Relaxed surfaces of ScTi4N5 (Immm)

Miller indices refer to the conventional cell with roughly a = 3.0 Å, b = 4.3 Å, c = 15.2 Å. A slab's termination, or an adsorbate's site, needn't be the most stable one. Unless it was free, the lattice is the bulk crystal's, which may come from another functional.

A (010) slab (25 N, 5 Sc and 20 Ti atoms), relaxed in r2SCAN:
50
Lattice="3.0248 0 0 0 15.1284 0 0 0 23.4699" pbc="T T F"
Sc 0 0 7.409
N 1.512 1.608 7.429
N 1.512 4.565 7.424
N 1.512 7.564 7.404
N 1.512 10.563 7.424
N 1.512 13.521 7.429
Ti 0 3.086 7.606
Ti 0 6.037 7.583
Ti 0 9.091 7.583
Ti 0 12.042 7.606
N 0 0 9.531
Ti 1.512 1.531 9.582
N 0 3.017 9.61
Ti 1.512 4.498 9.593
N 0 5.994 9.593
Sc 1.512 7.564 9.617
N 0 9.134 9.593
Ti 1.512 10.63 9.593
N 0 12.111 9.61
Ti 1.512 13.597 9.582
Sc 0 0 11.735
N 1.512 1.569 11.735
Ti 0 3.058 11.735
N 1.512 4.537 11.735
Ti 0 6.002 11.735
N 1.512 7.564 11.735
Ti 0 9.126 11.735
N 1.512 10.591 11.735
Ti 0 12.071 11.735
N 1.512 13.56 11.735
N 0 0 13.938
Ti 1.512 1.531 13.888
N 0 3.017 13.859
Ti 1.512 4.498 13.877
N 0 5.994 13.877
Sc 1.512 7.564 13.853
N 0 9.134 13.877
Ti 1.512 10.63 13.877
N 0 12.111 13.859
Ti 1.512 13.597 13.888
Ti 0 3.086 15.864
Ti 0 6.037 15.887
Ti 0 9.091 15.887
Ti 0 12.042 15.864
N 1.512 1.608 16.041
N 1.512 4.565 16.046
N 1.512 10.563 16.046
N 1.512 13.521 16.041
Sc 0 0 16.061
N 1.512 7.564 16.066

A (105) slab (25 N, 5 Sc and 20 Ti atoms), relaxed in r2SCAN:
50
Lattice="4.2849 0 0 -2.1425 10.6959 0 0 0 23.5499" pbc="T T F"
Sc 2.142 2.151 7.421
N 2.142 8.551 7.44
N 0 10.628 7.43
N 0 2.165 7.499
N 2.142 4.346 7.491
N 0 6.42 7.476
Ti 2.142 6.465 7.65
Ti 0 8.521 7.605
Ti 2.142 10.604 7.616
Ti 0 4.339 7.663
N 0 0.005 9.617
Ti 0 2.185 9.624
N 2.142 2.197 9.621
N 0 4.285 9.637
N 2.142 6.415 9.644
N 0 8.517 9.589
Ti 2.142 8.537 9.603
Sc 2.142 0.037 9.653
Ti 2.142 4.281 9.655
Ti 0 6.383 9.65
Ti 0 4.255 11.698
N 0 6.373 11.745
Ti 0 0.001 11.793
N 2.142 0.051 11.805
N 0 2.145 11.77
N 2.142 4.28 11.78
Ti 2.142 6.424 11.757
Sc 0 8.56 11.775
N 2.142 8.56 11.775
Ti 2.142 2.17 11.852
N 0 0.01 13.906
Ti 2.142 0.042 13.9
Ti 0 2.144 13.895
N 2.142 2.14 13.913
N 0 4.228 13.929
Ti 2.142 4.24 13.926
Sc 0 6.388 13.897
N 2.142 6.42 13.933
Ti 2.142 8.584 13.947
N 0 8.604 13.961
Ti 2.142 2.086 15.887
Ti 2.142 6.517 15.934
Ti 0 8.6 15.945
Ti 2.142 10.656 15.9
N 2.142 0.005 16.074
N 0 2.079 16.059
Sc 0 4.274 16.129
N 2.142 4.26 16.051
N 0 6.493 16.12
N 2.142 8.569 16.11
